Relaxed point defects in MoMn3CoN5 (P63mc)

Each is one defect in a periodic cell, named by the atoms that it adds and removes. Nearby atoms may have rearranged, and its site needn't be the most stable one. Unless it was free, the lattice is the bulk crystal's, which may come from another functional.

One N vacancy (Co24Mn72Mo24N119, net moment 0.3 μB), relaxed in r2SCAN:
239
Lattice="0 -10.0438 0 8.7885 15.0657 0 17.577 30.1314 25.0872" pbc="T T T"
N 4.389 -2.514 0.047
N 2.913 -0.002 0.047
N 4.399 2.508 0.047
N 2.932 5.017 0.043
N 5.876 5.02 0.047
N 5.856 10.039 0.043
N 1.446 -2.486 0.052
N 1.456 2.481 0.052
N 7.332 7.503 0.052
N 8.788 10.032 0.052
N 7.342 12.58 0.052
Co 1.462 -5.861 1.244
Co 2.924 -3.338 1.247
Co 1.414 -0.81 1.217
Co 4.39 -0.829 1.242
Co 2.933 1.678 1.245
Co 5.864 1.684 1.247
Co 4.399 4.193 1.242
Co 7.375 4.211 1.217
Co 5.856 6.7 1.245
Co 8.788 6.662 1.216
Co 7.326 9.205 1.244
Co 8.788 11.715 1.253
N 2.951 -1.679 2.319
N 4.391 0.85 2.31
N 5.837 3.343 2.319
N 2.932 3.354 2.31
N 4.397 5.871 2.31
N 7.334 5.855 2.282
N 5.856 8.376 2.31
N 8.788 8.377 2.307
N 7.328 10.887 2.311
N 10.249 10.887 2.311
N 8.788 13.419 2.285
N 10.243 15.899 2.282
Mn 2.92 -0.003 3.471
Mn 4.392 2.511 3.484
Mn 2.931 5.019 3.485
Mn 5.869 5.019 3.471
Mn 8.788 5.029 3.489
Mn 4.397 7.533 3.484
Mn 7.331 7.528 3.469
Mn 10.246 7.528 3.469
Mn 5.858 10.041 3.485
Mn 8.788 10.042 3.487
Mn 7.326 12.56 3.478
Mn 10.251 12.56 3.478
N 4.394 -0.86 4.971
N 5.858 1.653 4.973
N 4.394 4.162 4.971
N 7.323 4.165 4.969
N 5.856 6.677 4.964
N 8.788 6.675 4.968
N 7.325 9.188 4.973
N 10.252 9.188 4.973
N 8.788 11.699 4.966
N 11.719 11.697 4.973
N 10.254 14.209 4.969
N 11.721 16.72 4.964
Mo 4.394 2.483 6.262
Mo 5.858 4.995 6.259
Mo 4.394 7.505 6.262
Mo 7.324 7.506 6.259
Mo 5.859 10.016 6.264
Mo 8.788 10.017 6.263
Mo 7.323 12.528 6.261
Mo 10.254 12.528 6.261
Mo 8.788 15.038 6.262
Mo 11.719 15.038 6.259
Mo 10.253 17.55 6.259
Mo 11.718 20.06 6.264
N 5.859 1.653 7.559
N 7.323 4.165 7.557
N 5.86 6.675 7.556
N 8.788 6.676 7.556
N 7.324 9.185 7.559
N 10.253 9.185 7.559
N 8.788 11.698 7.557
N 11.718 11.697 7.559
N 10.254 14.208 7.557
N 13.182 14.208 7.558
N 11.717 16.719 7.556
N 13.183 19.23 7.558
Mn 7.324 7.503 9.028
Mn 8.788 10.014 9.031
Mn 7.324 12.525 9.029
Mn 10.253 12.525 9.029
Mn 8.788 15.036 9.03
Mn 11.718 15.036 9.028
Mn 10.253 17.547 9.028
Mn 13.183 17.547 9.03
Mn 11.718 20.058 9.031
Mn 14.648 20.058 9.028
Mn 13.183 22.568 9.03
Mn 14.647 25.079 9.031
N 7.324 5.86 10.254
N 8.788 8.37 10.255
N 7.324 10.882 10.255
N 10.253 10.882 10.255
N 8.788 13.393 10.254
N 11.718 13.393 10.255
N 10.253 15.904 10.254
N 13.182 15.904 10.255
N 11.718 18.414 10.255
N 14.648 18.415 10.255
N 13.183 20.926 10.255
N 14.647 23.436 10.255
Mn 8.788 6.718 11.47
Mn 10.253 9.229 11.47
Mn 8.788 11.74 11.471
Mn 11.718 11.741 11.471
Mn 10.253 14.251 11.47
Mn 13.183 14.251 11.471
Mn 11.718 16.762 11.47
Mn 14.648 16.762 11.471
Mn 13.183 19.273 11.471
Mn 16.112 19.273 11.47
Mn 14.648 21.784 11.47
Mn 16.112 24.295 11.47
N 10.253 7.536 12.582
N 11.718 10.047 12.582
N 10.253 12.558 12.582
N 13.183 12.558 12.582
N 11.718 15.068 12.582
N 14.647 15.069 12.582
N 13.183 17.58 12.582
N 16.112 17.58 12.582
N 14.648 20.09 12.582
N 17.577 20.091 12.582
N 16.113 22.601 12.582
N 17.577 25.112 12.582
Co 10.253 10.875 13.793
Co 11.718 13.385 13.793
Co 10.253 15.896 13.793
Co 13.182 15.896 13.793
Co 11.718 18.407 13.793
Co 14.648 18.407 13.793
Co 13.183 20.918 13.793
Co 16.112 20.918 13.793
Co 14.648 23.429 13.793
Co 17.577 23.429 13.793
Co 16.112 25.94 13.793
Co 17.577 28.451 13.794
N 11.718 11.706 14.852
N 13.182 14.216 14.852
N 11.717 16.727 14.852
N 14.647 16.728 14.852
N 13.183 19.238 14.852
N 16.112 19.238 14.854
N 14.648 21.749 14.852
N 17.577 21.749 14.853
N 16.112 24.26 14.852
N 19.042 24.26 14.852
N 17.577 26.772 14.853
N 19.042 29.282 14.854
Mn 11.718 15.065 16.035
Mn 13.182 17.576 16.032
Mn 11.718 20.087 16.031
Mn 14.648 20.087 16.035
Mn 13.183 22.597 16.032
Mn 16.113 22.598 16.034
Mn 14.647 25.109 16.031
Mn 17.577 25.109 16.032
Mn 16.112 27.62 16.036
Mn 19.042 27.62 16.036
Mn 17.577 30.131 16.036
Mn 19.041 32.641 16.034
N 13.181 15.924 17.524
N 14.649 18.436 17.529
N 13.184 20.946 17.524
N 16.113 20.945 17.53
N 14.648 23.457 17.523
N 17.577 23.456 17.526
N 16.113 25.97 17.524
N 19.041 25.97 17.524
N 17.577 28.479 17.53
N 20.505 28.48 17.529
N 19.041 30.989 17.53
N 20.506 33.5 17.523
Mo 13.183 12.585 18.815
Mo 14.648 15.095 18.813
Mo 13.183 17.607 18.815
Mo 16.112 17.605 18.821
Mo 14.646 20.117 18.82
Mo 17.577 20.117 18.822
Mo 16.111 22.628 18.818
Mo 19.043 22.628 18.818
Mo 17.577 25.139 18.814
Mo 20.506 25.139 18.813
Mo 19.042 27.649 18.821
Mo 20.508 30.16 18.82
N 14.643 18.435 20.12
N 16.111 20.948 20.118
N 14.645 23.461 20.108
N 17.577 23.458 20.117
N 16.113 25.965 20.11
N 19.041 25.965 20.11
N 17.577 28.481 20.116
N 20.511 28.478 20.12
N 19.043 30.992 20.118
N 21.975 30.994 20.11
N 20.509 33.505 20.108
N 21.968 36.016 20.11
Mn 16.118 17.62 21.594
Mn 17.577 20.121 21.594
Mn 16.114 22.627 21.582
Mn 19.04 22.627 21.582
Mn 17.577 25.133 21.573
Mn 20.505 25.144 21.578
Mn 19.036 27.663 21.594
Mn 21.96 27.656 21.579
Mn 20.501 30.17 21.59
Mn 23.437 30.166 21.578
Mn 21.982 32.678 21.579
Mn 23.442 35.192 21.59
N 16.131 19.261 22.84
N 17.577 21.734 22.849
N 16.115 24.27 22.803
N 19.039 24.27 22.803
N 17.577 26.763 22.796
N 20.503 26.784 22.804
N 19.023 29.305 22.84
N 21.967 29.293 22.801
N 20.543 31.824 22.782
N 23.44 31.806 22.804
N 21.976 34.315 22.801
N 23.399 36.846 22.782
Mn 17.577 23.402 24.023
Mn 19.036 25.918 24.018
Mn 17.577 28.403 24.004
Mn 20.497 28.439 24.027
Mn 21.982 30.949 24.017
Mn 19.066 30.953 24.021
Mn 20.513 33.451 24.013
Mn 23.445 33.461 24.027
Mn 21.961 35.971 24.017
Mn 24.876 35.975 24.021
Mn 23.429 38.473 24.013
Mn 24.907 40.983 24.018
